Relaxed structures from a DFT study of the etch step *Ti + *OH + HF(g) → *Ti-F + H2O(g) (HF turning OH into H2O) on TiN(111), with a full layer of O in the places of the next N, and H on one O in three

They can include metastable forms and reference structures, such as a clean host or a free molecule. Learned potentials proposed many of the starting structures, and made any amorphous part.

A slab (FH5N36O24Ti48), relaxed in r2SCAN+rVV10 with the first 48 atoms held:
114
Lattice="10.3475 0 0 -5.1737 8.9612 0 0 0 25" pbc="T T F"
O 1.725 0 6
O 6.898 0 6
O -0.862 1.494 6
O 4.311 1.494 6
O 1.725 2.987 6
O 6.898 2.987 6
O -0.862 4.481 6
O 4.311 4.481 6
O -3.449 5.974 6
O 1.725 5.974 6
O -0.862 7.468 6
O 4.312 7.468 6
Ti 3.449 0 6.95
Ti 8.623 0 6.95
Ti 0.862 1.494 6.95
Ti 6.036 1.494 6.95
Ti -1.725 2.987 6.95
Ti 3.449 2.987 6.95
Ti 0.862 4.481 6.95
Ti 6.036 4.481 6.95
Ti -1.725 5.974 6.95
Ti 3.449 5.974 6.95
Ti -4.311 7.468 6.95
Ti 0.862 7.468 6.95
N 0 0 8.169
N 5.174 0 8.169
N 2.587 1.494 8.169
N 7.761 1.494 8.169
N 0 2.987 8.169
N 5.174 2.987 8.169
N -2.587 4.481 8.169
N 2.587 4.481 8.169
N 0 5.974 8.169
N 5.174 5.974 8.169
N -2.587 7.468 8.169
N 2.587 7.468 8.169
Ti 1.725 0 9.389
Ti 6.898 0 9.389
Ti -0.862 1.494 9.389
Ti 4.311 1.494 9.389
Ti 1.725 2.987 9.389
Ti 6.898 2.987 9.389
Ti -0.862 4.481 9.389
Ti 4.311 4.481 9.389
Ti -3.449 5.974 9.389
Ti 1.725 5.974 9.389
Ti -0.862 7.468 9.389
Ti 4.312 7.468 9.389
N 0.86 1.497 10.611
N 6.034 1.496 10.612
N -1.721 2.988 10.611
N 3.452 2.986 10.614
N 0.86 4.477 10.613
N 6.033 4.475 10.612
N -1.726 5.978 10.613
N 3.446 5.976 10.611
N -4.307 7.467 10.612
N 0.866 7.467 10.612
N -1.726 8.957 10.613
N 3.447 8.956 10.611
Ti 0.003 0.001 11.829
Ti 2.582 1.49 11.837
Ti 7.763 1.492 11.831
Ti 5.172 2.985 11.847
Ti -2.587 4.48 11.833
Ti 2.587 4.48 11.835
Ti 0 5.974 11.834
Ti 5.173 5.973 11.831
Ti 2.587 7.466 11.849
Ti 0.002 8.96 11.837
Ti 0 2.986 11.851
Ti -2.591 7.469 11.851
N -0.855 1.505 13.063
N 4.316 1.502 13.069
N 1.711 2.986 13.068
N 6.884 2.986 13.066
N -0.856 4.468 13.068
N 4.316 4.469 13.069
N -3.442 5.98 13.064
N 1.73 5.985 13.072
N -0.871 7.466 13.072
N 4.301 7.463 13.059
N -3.444 8.95 13.068
N 1.722 8.947 13.062
Ti 8.638 0.061 14.213
Ti 0.9 1.426 14.247
Ti -1.685 5.903 14.25
Ti 5.963 7.459 14.232
Ti 3.488 0.067 14.253
Ti 6.079 1.423 14.253
Ti 3.367 2.982 14.251
Ti 8.54 2.985 14.25
Ti 0.901 4.546 14.252
Ti 6.07 4.554 14.252
Ti 3.483 5.906 14.259
Ti 0.79 7.464 14.273
O 5.171 0.001 15.265
O 2.583 1.489 15.267
O 7.763 1.491 15.257
O 2.586 4.476 15.263
O 7.758 4.478 15.262
O -0.005 5.969 15.265
O 5.171 5.977 15.262
O 5.163 8.952 15.304
O -0.004 2.984 15.383
O 5.173 2.986 15.381
O -2.591 7.463 15.381
O 2.599 7.472 15.372
H -0.009 2.985 16.346
H 5.174 2.985 16.344
H -2.599 7.452 16.344
H 2.792 7.575 16.324
H 4.616 8.588 16.697
F 4.102 8.278 17.46

A slab (FH3N36O23Ti48), relaxed in r2SCAN+rVV10 with the first 48 atoms held:
111
Lattice="10.3475 0 0 -5.1737 8.9612 0 0 0 25" pbc="T T F"
O 1.725 0 6
O 6.898 0 6
O -0.862 1.494 6
O 4.311 1.494 6
O 1.725 2.987 6
O 6.898 2.987 6
O -0.862 4.481 6
O 4.311 4.481 6
O -3.449 5.974 6
O 1.725 5.974 6
O -0.862 7.468 6
O 4.312 7.468 6
Ti 3.449 0 6.95
Ti 8.623 0 6.95
Ti 0.862 1.494 6.95
Ti 6.036 1.494 6.95
Ti -1.725 2.987 6.95
Ti 3.449 2.987 6.95
Ti 0.862 4.481 6.95
Ti 6.036 4.481 6.95
Ti -1.725 5.974 6.95
Ti 3.449 5.974 6.95
Ti -4.311 7.468 6.95
Ti 0.862 7.468 6.95
N 0 0 8.169
N 5.174 0 8.169
N 2.587 1.494 8.169
N 7.761 1.494 8.169
N 0 2.987 8.169
N 5.174 2.987 8.169
N -2.587 4.481 8.169
N 2.587 4.481 8.169
N 0 5.974 8.169
N 5.174 5.974 8.169
N -2.587 7.468 8.169
N 2.587 7.468 8.169
Ti 1.725 0 9.389
Ti 6.898 0 9.389
Ti -0.862 1.494 9.389
Ti 4.311 1.494 9.389
Ti 1.725 2.987 9.389
Ti 6.898 2.987 9.389
Ti -0.862 4.481 9.389
Ti 4.311 4.481 9.389
Ti -3.449 5.974 9.389
Ti 1.725 5.974 9.389
Ti -0.862 7.468 9.389
Ti 4.312 7.468 9.389
N 0.859 1.499 10.612
N 6.034 1.496 10.611
N -1.721 2.986 10.612
N 3.453 2.987 10.612
N 0.86 4.476 10.611
N 6.032 4.474 10.612
N -1.727 5.977 10.612
N 3.446 5.977 10.611
N -4.308 7.467 10.613
N 0.869 7.467 10.613
N -1.727 8.957 10.612
N 3.446 8.957 10.611
Ti -0.001 0.002 11.829
Ti 2.582 1.493 11.83
Ti 7.759 1.492 11.832
Ti 2.586 4.479 11.832
Ti 7.757 4.478 11.829
Ti 0.001 5.974 11.829
Ti 5.172 5.969 11.829
Ti 0.002 8.958 11.829
Ti -0.003 2.993 11.853
Ti 5.171 2.982 11.853
Ti -2.587 7.468 11.851
Ti 2.593 7.467 11.853
N -0.858 1.502 13.066
N 4.314 1.497 13.069
N 1.712 2.985 13.066
N 6.886 2.987 13.066
N -0.859 4.474 13.069
N 4.317 4.469 13.066
N -3.443 5.985 13.07
N 1.728 5.982 13.066
N -0.878 7.467 13.071
N 4.305 7.467 13.069
N -3.442 8.947 13.07
N 1.73 8.949 13.066
Ti 3.5 0.089 14.249
Ti 6.081 1.425 14.247
Ti 3.368 2.991 14.247
Ti 8.542 2.981 14.247
Ti 0.906 4.545 14.25
Ti -1.673 5.883 14.247
Ti 3.484 5.9 14.247
Ti 5.932 7.467 14.246
Ti 8.657 0.071 14.25
Ti 0.904 1.419 14.25
Ti 6.077 4.552 14.253
Ti 0.778 7.466 14.25
O 2.586 1.49 15.262
O 7.76 1.491 15.27
O 2.585 4.478 15.27
O 7.759 4.48 15.262
O -0.002 5.972 15.262
O 5.173 5.973 15.262
F -2.588 7.466 15.346
O -0.003 8.959 15.262
O 5.173 8.958 15.262
O -0.001 2.984 15.38
O 5.173 2.986 15.379
O 2.585 7.466 15.38
H -0.003 2.983 16.343
H 5.171 2.981 16.342
H 2.586 7.463 16.343
